Relaxed surfaces of Ta2Cu (I4/mcm)

Miller indices refer to the conventional cell with roughly a = 6.3 Å, c = 4.8 Å. A slab's termination, or an adsorbate's site, needn't be the most stable one. Unless it was free, the lattice is the bulk crystal's, which may come from another functional.

A (211) slab (10 Cu and 20 Ta atoms), relaxed in r2SCAN+rVV10:
30
Lattice="5.0416 0 0 1.6353 7.7208 0 0 0 25.7943" pbc="T T F"
Cu 2.131 6.739 7.365
Ta 4.726 3.398 7.885
Ta 1.842 1.24 8.135
Ta 4.618 6.301 8.216
Cu 4.4 0.82 8.496
Ta 2.142 4.327 8.479
Cu 3.359 2.538 9.903
Ta 2.358 6.745 10.045
Ta 4.737 4.783 10.421
Ta 0.819 2.076 10.521
Ta 3.169 0.108 10.828
Cu 2.213 4.299 11.102
Cu 6.113 6.033 12.295
Ta 3.505 2.488 12.523
Ta 0.827 0.506 12.799
Ta 3.579 5.56 12.996
Ta 0.901 3.578 13.271
Cu 3.334 0.033 13.499
Cu 2.193 1.767 14.692
Ta 6.279 5.958 14.967
Ta 3.587 3.99 15.274
Ta 4.711 1.283 15.373
Ta 3.684 7.042 15.749
Cu 1.047 3.528 15.892
Ta 2.264 1.739 17.315
Cu 5.048 5.246 17.298
Ta 6.465 7.486 17.579
Ta 2.564 4.826 17.659
Ta 4.721 2.668 17.909
Cu 3.91 7.048 18.43

A (110) slab (8 Cu and 16 Ta atoms), relaxed in r2SCAN+rVV10 with the first 12 atoms held:
24
Lattice="4.7852 0 0 2.3926 4.4377 0 0 0 31.2683" pbc="T T F"
Ta 2.393 0.836 11.888
Ta 2.393 3.601 11.888
Ta 4.785 2.219 13.27
Cu 1.196 0 14.107
Cu 3.589 0 14.107
Ta 2.393 2.219 14.943
Ta 4.785 0.836 16.325
Ta 4.785 3.601 16.325
Ta 2.393 2.219 17.708
Cu 1.196 0 18.544
Cu 3.589 0 18.544
Ta 4.785 2.219 19.381
Ta 4.785 0.851 7.591
Ta 4.785 3.587 7.591
Ta 2.393 2.219 8.596
Cu 1.196 0 9.705
Cu 3.589 0 9.705
Ta 4.785 2.219 10.458
Ta 2.393 0.835 20.791
Ta 2.393 3.603 20.791
Ta 4.785 2.219 22.074
Cu 1.196 0 23.073
Cu 3.589 0 23.073
Ta 2.393 2.219 23.453

A (100) slab (10 Cu and 20 Ta atoms), relaxed in r2SCAN+rVV10:
30
Lattice="4.7852 0 0 0 6.2759 0 0 0 29.407" pbc="T T F"
Ta 0 2.17 7.784
Ta 2.393 4.106 7.784
Cu 1.196 0 8.301
Cu 3.589 0 8.301
Ta 2.393 2.096 9.437
Ta 0 4.18 9.437
Ta 0 1.004 10.551
Ta 2.393 5.271 10.551
Cu 1.196 3.138 11.579
Cu 3.589 3.138 11.579
Ta 2.393 0.967 12.537
Ta 0 5.309 12.537
Ta 0 2.151 13.727
Ta 2.393 4.125 13.727
Cu 1.196 0 14.703
Cu 3.589 0 14.703
Ta 2.393 2.151 15.68
Ta 0 4.125 15.68
Ta 0 0.967 16.87
Ta 2.393 5.309 16.87
Cu 1.196 3.138 17.828
Cu 3.589 3.138 17.828
Ta 2.393 1.004 18.856
Ta 0 5.271 18.856
Ta 0 2.096 19.97
Ta 2.393 4.18 19.97
Cu 1.196 0 21.106
Cu 3.589 0 21.106
Ta 2.393 2.17 21.623
Ta 0 4.106 21.623

A (321) slab (14 Cu and 28 Ta atoms), relaxed in r2SCAN+rVV10:
42
Lattice="5.0416 0 0 -0.6356 11.4269 0 0 0 25.8407" pbc="T T F"
Cu 2.188 6.403 7.534
Ta 2.514 11.064 7.823
Ta 3.603 8.574 7.951
Cu 1.116 8.517 8.269
Ta -0.315 6.172 8.471
Ta 4.644 3.314 8.711
Cu -0.007 10.541 8.967
Ta 2.105 4.363 9.159
Ta 1.851 1.423 9.322
Cu 4.378 0.948 9.869
Ta 2.458 10.043 10.149
Ta 2.378 6.983 10.189
Ta -0.193 8.268 10.675
Cu 3.367 2.903 10.928
Ta 4.742 5.168 10.958
Ta 0.824 2.532 11.611
Ta 0.047 10.941 11.748
Cu 2.202 4.83 11.751
Ta 3.16 0.727 12.312
Cu 1.068 6.787 12.527
Ta 2.456 9.046 12.564
Ta 3.585 6.48 13.277
Cu -0.068 8.739 13.314
Ta 3.517 3.372 13.528
Ta 0.952 4.585 14.092
Cu 3.839 10.695 14.09
Ta 0.811 1.566 14.23
Cu 3.31 1.196 14.912
Ta 1.3 10.358 14.883
Ta 1.193 7.258 15.166
Ta 3.584 5.482 15.692
Ta 3.663 8.542 15.651
Cu 2.299 3.151 15.972
Ta 4.826 2.676 16.519
Ta 3.937 11.163 16.682
Cu 1.007 4.984 16.873
Ta 2.033 0.785 17.13
Ta 1.314 9.354 17.37
Cu -0.116 7.009 17.571
Ta 2.438 6.952 17.889
Ta 3.527 4.462 18.017
Cu 3.853 9.122 18.306

A (101) slab (8 Cu and 16 Ta atoms), relaxed in r2SCAN+rVV10:
24
Lattice="5.0416 0 0 1.1354 4.9121 0 0 0 28.9354" pbc="T T F"
Ta 4.286 4.391 7.628
Cu 0.624 0.422 7.65
Ta 1.921 2.691 8.263
Ta 4.375 2.174 9.352
Cu 5.691 4.471 9.721
Ta 2.002 0.311 9.969
Ta 1.962 2.798 11.268
Cu 4.477 3.568 11.596
Ta 4.643 0.939 11.984
Ta 2.039 0.364 13.155
Cu 3.349 2.654 13.523
Ta 0.818 3.419 13.859
Ta 4.723 0.988 15.076
Cu 2.192 1.752 15.412
Ta 3.502 4.043 15.781
Ta 0.899 3.467 16.952
Cu 1.064 0.838 17.339
Ta 3.579 1.608 17.668
Ta 3.54 4.096 18.966
Cu 6.027 4.848 19.214
Ta 1.167 2.233 19.584
Ta 3.621 1.716 20.673
Ta 1.256 0.016 21.307
Cu 4.917 3.985 21.285

A (112) slab (10 Cu and 20 Ta atoms), relaxed in r2SCAN+rVV10:
30
Lattice="5.0416 0 0 0 8.8754 0 0 0 24.6362" pbc="T T F"
Ta 1.962 2.219 7.76
Cu 0.55 0.003 7.961
Cu 0.55 4.435 7.961
Ta 3.075 5.312 8.242
Ta 3.075 8.002 8.242
Ta 4.417 2.219 8.834
Ta 0.745 6.657 9.426
Ta 1.989 0.756 10.144
Ta 1.989 3.682 10.144
Cu 4.535 0.002 10.209
Cu 4.535 4.436 10.209
Ta 3.17 6.657 10.846
Ta 4.617 2.219 11.785
Cu 3.338 4.47 12.318
Ta 0.818 5.302 12.318
Ta 0.818 8.011 12.318
Cu 3.338 8.843 12.318
Ta 2.06 2.219 12.851
Ta 3.507 6.657 13.791
Cu 2.141 0.002 14.428
Cu 2.141 4.436 14.428
Ta 4.688 0.756 14.493
Ta 4.688 3.682 14.493
Ta 0.89 6.657 15.211
Ta 2.26 2.219 15.802
Ta 3.602 5.312 16.394
Ta 3.602 8.002 16.394
Cu 1.085 0.003 16.676
Cu 1.085 4.435 16.676
Ta 4.714 2.219 16.877

A (332) slab (18 Cu and 36 Ta atoms), relaxed in r2SCAN+rVV10:
54
Lattice="8.4388 0 0 0 8.8754 0 0 0 25.13" pbc="T T F"
Cu 7.253 0.041 7.436
Cu 7.253 4.397 7.436
Ta 2.863 5.386 7.717
Ta 0.252 6.657 7.747
Ta 5.872 6.657 7.714
Ta 2.863 7.927 7.717
Cu 5.115 0.09 8.625
Cu 5.115 4.348 8.625
Ta 3.531 2.219 8.749
Ta 0.941 0.79 8.833
Ta 0.941 3.648 8.833
Ta 6.592 2.219 8.887
Ta 7.306 5.242 10.002
Ta 7.306 8.071 10.002
Cu 3.095 4.46 10.085
Ta 1.591 6.657 10.067
Ta 4.566 6.657 10.065
Cu 3.095 8.853 10.085
Ta 5.256 0.834 11.225
Ta 7.979 2.219 11.234
Ta 5.256 3.604 11.225
Cu 1.024 0.018 11.357
Ta 2.466 2.219 11.382
Cu 1.024 4.42 11.357
Ta 5.968 6.657 12.432
Cu 7.421 4.449 12.565
Ta 3.202 5.281 12.565
Ta 3.202 8.032 12.565
Cu 7.421 8.865 12.565
Ta 0.436 6.657 12.698
Ta 3.938 2.219 13.748
Cu 5.38 0.018 13.773
Cu 5.38 4.42 13.773
Ta 1.148 0.834 13.905
Ta 6.863 2.219 13.896
Ta 1.148 3.604 13.905
Cu 3.308 4.46 15.045
Cu 3.308 8.853 15.045
Ta 7.536 5.242 15.128
Ta 1.838 6.657 15.065
Ta 4.813 6.657 15.063
Ta 7.536 8.071 15.128
Ta 8.25 2.219 16.243
Ta 5.463 0.79 16.297
Ta 5.463 3.648 16.297
Ta 2.873 2.219 16.381
Cu 1.289 0.09 16.505
Cu 1.289 4.348 16.505
Ta 3.541 5.386 17.413
Ta 0.532 6.657 17.416
Ta 6.152 6.657 17.383
Ta 3.541 7.927 17.413
Cu 7.59 0.041 17.694
Cu 7.59 4.397 17.694

A (310) slab (12 Cu and 24 Ta atoms), relaxed in r2SCAN+rVV10:
36
Lattice="4.7852 0 0 2.3926 9.923 0 0 0 25.571" pbc="T T F"
Cu 1.187 3.904 7.641
Cu 3.598 3.904 7.641
Ta 2.393 6.377 7.741
Ta 2.393 9.639 7.679
Ta 2.393 1.546 8.197
Ta 4.785 8.233 8.305
Ta 4.785 5.722 9.343
Ta 4.785 2.319 9.581
Cu 1.201 0.011 9.938
Cu 3.584 0.011 9.938
Ta 2.393 4.22 9.986
Ta 2.393 7.588 10.064
Ta 2.393 1.806 11.475
Ta 4.785 8.262 11.594
Cu 3.586 5.901 11.72
Cu 5.984 5.901 11.72
Ta 4.785 3.59 12.041
Ta 4.785 0.278 12.256
Ta 2.393 7.661 13.315
Ta 2.393 4.348 13.53
Cu 1.193 2.038 13.851
Cu 3.592 2.038 13.851
Ta 4.785 9.6 13.977
Ta 4.785 6.133 14.096
Ta 4.785 0.35 15.507
Ta 4.785 3.718 15.585
Cu 3.593 7.928 15.633
Cu 5.977 7.928 15.633
Ta 2.393 5.619 15.99
Ta 2.393 2.216 16.228
Ta 4.785 9.629 17.266
Ta 4.785 6.392 17.374
Ta 4.785 1.562 17.83
Cu 1.205 4.034 17.93
Cu 3.58 4.034 17.93
Ta 2.393 8.222 17.893

A (312) slab (14 Cu and 28 Ta atoms), relaxed in r2SCAN+rVV10:
42
Lattice="5.0416 0 0 0.4998 12.2367 0 0 0 25.5925" pbc="T T F"
Cu 1.023 11.369 7.401
Ta 0.534 8.803 8.155
Ta 3.514 10.907 8.207
Ta 1.885 1.216 8.558
Ta 4.74 3.329 8.699
Cu 2.237 6.815 8.821
Cu 4.44 0.725 8.858
Ta 2.161 4.204 9.474
Ta 4.727 6.113 9.532
Ta 1.198 10.845 9.943
Ta 3.553 8.873 9.989
Cu 3.366 2.147 10.535
Cu 1.051 8.217 10.506
Ta 3.657 11.82 10.989
Ta 0.821 1.555 11.057
Ta 4.747 4.237 11.467
Ta 2.375 6.199 11.476
Cu 4.989 9.744 12.021
Cu 2.203 3.597 12.054
Ta 4.787 7.126 12.497
Ta 2.457 9.13 12.607
Ta 1.313 11.806 12.986
Ta 3.525 1.573 13.096
Cu 1.067 5.102 13.539
Cu 3.823 11.191 13.571
Ta 0.896 2.5 14.117
Ta 3.565 4.462 14.126
Ta 2.449 7.144 14.535
Ta 5.155 9.115 14.603
Cu 2.22 0.482 15.087
Cu 4.946 6.551 15.057
Ta 2.572 10.09 15.65
Ta 5.259 12.062 15.604
Ta 3.585 2.585 16.061
Ta 1.11 4.495 16.119
Cu 3.872 7.974 16.734
Cu 1.033 1.884 16.772
Ta 3.572 5.37 16.893
Ta 1.386 7.483 17.034
Ta 5.298 10.029 17.386
Ta 3.236 12.133 17.438
Cu 2.748 9.566 18.192

A (001) slab (10 Cu and 20 Ta atoms), relaxed in r2SCAN+rVV10 with the first 12 atoms held:
30
Lattice="6.2759 0 0 0 6.2759 0 0 0 25.6666" pbc="T T F"
Ta 2.16 0.978 11.039
Ta 5.298 2.16 11.039
Ta 0.978 4.116 11.039
Ta 4.116 5.298 11.039
Cu 0 0 12.235
Cu 3.138 3.138 12.235
Ta 4.116 0.978 13.431
Ta 0.978 2.16 13.431
Ta 5.298 4.116 13.431
Ta 2.16 5.298 13.431
Cu 0 0 14.628
Cu 3.138 3.138 14.628
Cu 0 0 7.323
Cu 3.138 3.138 7.323
Ta 4.12 0.982 8.736
Ta 0.982 2.156 8.736
Ta 5.294 4.12 8.736
Ta 2.156 5.294 8.736
Cu 0 0 9.805
Cu 3.138 3.138 9.805
Ta 2.13 1.008 15.842
Ta 5.268 2.13 15.842
Ta 1.008 4.146 15.842
Ta 4.146 5.268 15.842
Cu 0 0 17.156
Cu 3.138 3.138 17.156
Ta 4.103 0.965 18.012
Ta 0.965 2.173 18.012
Ta 5.311 4.103 18.012
Ta 2.173 5.311 18.012

A (111) slab (28 Cu and 56 Ta atoms), relaxed in r2SCAN+rVV10:
84
Lattice="8.8754 0 0 0 13.0524 0 0 0 26.2884" pbc="T T F"
Ta 5.38 1.551 7.656
Ta 7.933 1.551 7.656
Cu 4.458 12.127 8.145
Cu 8.855 12.127 8.145
Ta 6.657 4.062 8.194
Cu 0.027 5.521 8.155
Cu 4.411 5.521 8.155
Ta 2.219 10.879 8.305
Ta 2.219 0.56 8.559
Ta 6.657 6.873 8.68
Ta 0.768 3.166 9.089
Ta 3.67 3.166 9.089
Ta 5.319 9.753 9.179
Ta 7.995 9.753 9.179
Ta 6.657 12.379 9.589
Ta 2.219 5.861 9.703
Cu 0.089 7.384 9.741
Cu 4.348 7.384 9.741
Cu 4.46 0.799 9.917
Cu 8.853 0.799 9.917
Ta 6.657 2.257 10.186
Ta 2.219 8.892 10.177
Ta 0.774 11.484 10.645
Ta 3.663 11.484 10.645
Ta 5.248 4.988 10.669
Ta 8.065 4.988 10.669
Ta 6.657 7.686 11.241
Ta 2.219 1.182 11.314
Cu 0.009 2.617 11.537
Cu 4.428 2.617 11.537
Cu 4.465 9.105 11.548
Cu 8.848 9.105 11.548
Ta 2.219 4.074 11.738
Ta 6.657 10.616 11.707
Ta 5.283 0.248 12.337
Ta 8.03 0.248 12.337
Ta 0.842 6.771 12.257
Ta 3.596 6.771 12.257
Ta 6.657 2.939 12.979
Ta 2.219 9.45 12.959
Cu 4.449 4.397 13.15
Cu 8.864 4.397 13.15
Cu 0.011 10.901 13.139
Cu 4.427 10.901 13.139
Ta 6.657 5.848 13.329
Ta 2.219 12.358 13.309
Ta 0.845 1.998 13.951
Ta 3.593 1.998 13.951
Ta 5.279 8.527 14.032
Ta 8.034 8.527 14.032
Ta 2.219 4.681 14.581
Ta 6.657 11.223 14.55
Cu 0.028 6.193 14.74
Cu 4.41 6.193 14.74
Cu 4.447 12.681 14.751
Cu 8.866 12.681 14.751
Ta 6.657 1.063 14.975
Ta 2.219 7.611 15.048
Ta 5.212 3.814 15.643
Ta 8.101 3.814 15.643
Ta 0.81 10.31 15.619
Ta 3.628 10.31 15.619
Ta 6.657 6.405 16.112
Ta 2.219 13.041 16.102
Cu 0.023 1.446 16.372
Cu 4.415 1.446 16.372
Cu 4.527 7.914 16.548
Cu 8.786 7.914 16.548
Ta 6.657 9.436 16.586
Ta 2.219 2.918 16.7
Ta 0.881 5.545 17.109
Ta 3.557 5.545 17.109
Ta 5.205 12.132 17.199
Ta 8.108 12.132 17.199
Ta 2.219 8.425 17.608
Ta 6.657 1.686 17.729
Ta 6.657 4.419 17.983
Cu 0.021 3.171 18.143
Cu 4.417 3.171 18.143
Cu 4.465 9.777 18.134
Cu 8.848 9.777 18.134
Ta 2.219 11.235 18.094
Ta 0.943 0.695 18.632
Ta 3.495 0.695 18.632

A (301) slab (24 Cu and 48 Ta atoms), relaxed in r2SCAN+rVV10:
72
Lattice="6.2759 0 0 0 15.6674 0 0 0 26.4007" pbc="T T F"
Cu 0.201 14.537 7.384
Ta 1.258 5.241 8.137
Ta 4.348 13.029 8.094
Ta 5.245 10.506 8.243
Cu 6.231 1.075 8.277
Ta 2.094 2.679 8.274
Cu 3.094 8.788 8.311
Ta 2.335 15.267 8.85
Ta 5.455 7.389 8.884
Ta 4.019 4.861 9.018
Ta 0.893 12.644 8.98
Cu 6.141 3.296 9.294
Cu 3.004 11.083 9.275
Ta 4.061 1.824 9.833
Ta 0.912 9.627 9.804
Ta 2.187 6.945 9.93
Ta 5.311 14.805 9.867
Cu 3.124 13.28 10.346
Cu 6.269 5.446 10.38
Ta 4.126 9.08 10.725
Ta 0.978 1.274 10.755
Ta 2.134 3.976 10.779
Ta 5.257 11.803 10.75
Cu 0.019 7.651 11.314
Cu 3.156 15.494 11.297
Ta 4.127 6.19 11.741
Ta 0.975 14.035 11.695
Ta 5.256 3.5 11.836
Ta 2.113 11.335 11.805
Cu 6.224 9.841 12.238
Cu 3.088 2.012 12.267
Ta 2.174 8.399 12.637
Ta 5.303 0.566 12.653
Ta 0.939 5.706 12.827
Ta 4.081 13.54 12.791
Cu 3.122 4.222 13.22
Cu 6.26 12.059 13.181
Ta 0.943 2.741 13.609
Ta 4.077 10.575 13.573
Ta 2.165 0.048 13.748
Ta 5.312 7.882 13.763
Cu 6.226 14.269 14.134
Cu 3.086 6.44 14.163
Ta 5.251 4.946 14.596
Ta 2.118 12.781 14.565
Ta 4.113 2.246 14.706
Ta 0.989 10.091 14.659
Cu 0.018 0.787 15.104
Cu 3.157 8.63 15.086
Ta 5.272 12.305 15.621
Ta 4.116 15.007 15.646
Ta 2.119 4.478 15.65
Ta 0.989 7.201 15.676
Cu 3.131 10.835 16.021
Cu 6.262 3.001 16.055
Ta 2.173 1.476 16.534
Ta 5.325 9.336 16.471
Ta 4.049 6.654 16.596
Ta 0.923 14.457 16.568
Cu 6.142 5.198 17.126
Cu 3.003 12.985 17.107
Ta 4.031 3.637 17.421
Ta 0.881 11.42 17.383
Ta 2.317 8.892 17.517
Ta 5.473 1.014 17.551
Cu 6.232 7.493 18.089
Ta 5.232 13.602 18.127
Cu 3.093 15.206 18.124
Ta 2.107 5.775 18.157
Ta 1.21 3.252 18.306
Ta 4.396 11.04 18.263
Cu 3.339 1.744 19.017
